Relaxed crystal structures

Be2SnSiAs4 (P2221), relaxed in r2SCAN+rVV10:
{"group": "P222_1", "cell": {"a": 10.972, "b": 5.459, "c": 5.448}, "sites": [["Be", "2a", 0.8675, 0, 0], ["Be", "2b", 0.6184, 0.5, 0], ["Sn", "2b", 0.1296, 0.5, 0], ["Si", "2a", 0.3804, 0, 0], ["As", "2c", 0, 0.1966, 0.25], ["As", "2d", 0.5, 0.2688, 0.25], ["As", "4e", 0.2639, 0.7635, 0.2836]]}

BeSnAs2 (Pna21), relaxed in r2SCAN+rVV10:
{"group": "Pna2_1", "cell": {"a": 6.843, "b": 7.867, "c": 6.529}, "sites": [["Be", "4a", 0.0812, 0.1253, 0], ["Sn", "4a", 0.0867, 0.6238, 1.0013], ["As", "4a", 0.0631, 0.0994, 0.3471], ["As", "4a", 0.1041, 0.6514, 0.4008]]}

Be2SnSiSbAs3 (P2221), relaxed in r2SCAN+rVV10:
{"group": "P222_1", "cell": {"a": 11.212, "b": 5.578, "c": 5.572}, "sites": [["Be", "2a", 0.8736, 0, 0], ["Be", "2b", 0.6357, 0.5, 0], ["Sn", "2b", 0.1256, 0.5, 0], ["Si", "2a", 0.3683, 0, 0], ["As", "2c", 0, 0.2005, 0.25], ["Sb", "2d", 0.5, 0.2804, 0.25], ["As", "4e", 0.2539, 0.766, 0.282]]}

Be2SnSiAs4 (Pc), relaxed in r2SCAN+rVV10:
{"group": "Pc", "cell": {"a": 7.715, "b": 7.723, "c": 6.696, "beta": 125.1}, "sites": [["Be", "2a", 0, 0.8815, 0], ["Be", "2a", 0.5013, 0.3692, 0.0037], ["Si", "2a", 0.5016, 0.8798, -0.0008], ["Sn", "2a", -0.0001, 0.37, 0.0017], ["As", "2a", 0.3636, 0.8688, 0.244], ["As", "2a", 0.8525, 0.3464, 0.2586], ["As", "2a", 0.4096, 0.3828, 0.2724], ["As", "2a", 0.8757, 0.9025, 0.2306]]}

Be2SnGeAs4 (P2221), relaxed in r2SCAN+rVV10:
{"group": "P222_1", "cell": {"a": 11.056, "b": 5.491, "c": 5.486}, "sites": [["Be", "2a", 0.8698, 0, 0], ["Be", "2b", 0.6203, 0.5, 0], ["Sn", "2b", 0.1283, 0.5, 0], ["Ge", "2a", 0.3789, 0, 0], ["As", "2c", 0, 0.1967, 0.25], ["As", "2d", 0.5, 0.2799, 0.25], ["As", "4e", 0.2595, 0.759, 0.2902]]}

Be2SnSiAs4 (C2), relaxed in r2SCAN+rVV10:
{"group": "C2", "cell": {"a": 12.237, "b": 5.458, "c": 10.875, "beta": 116.42}, "sites": [["Sn", "4c", 0.8722, 0, 0.8078], ["Si", "4c", 0.8778, -0.002, 0.3173], ["Be", "4c", 0.1287, 0.4951, 0.9369], ["Be", "4c", 0.1219, 0.5041, 0.4382], ["As", "2a", 0, 0.3041, 0], ["As", "2b", 0, 0.267, 0.5], ["As", "4c", 0.0112, 0.7143, 0.7471], ["As", "4c", 0.7405, 0.2741, 0.5995], ["As", "4c", 0.7601, 0.2251, 0.1156]]}

Be2SnSiAs4 (Pc), relaxed in r2SCAN+rVV10:
{"group": "Pn", "cell": {"a": 6.362, "b": 6.663, "c": 7.676, "beta": 89.88}, "sites": [["Be", "2a", 0, 0.8274, 0.125], ["Be", "2a", -0.0007, 0.34, 0.375], ["Sn", "2a", 0.0017, 0.834, 0.6269], ["Si", "2a", -0.0007, 0.3345, 0.8769], ["As", "2a", 0.356, 0.8018, 0.1185], ["As", "2a", 0.3553, 0.3411, 0.4028], ["As", "2a", 0.4112, 0.8445, 0.634], ["As", "2a", 0.371, 0.3468, 0.8497]]}
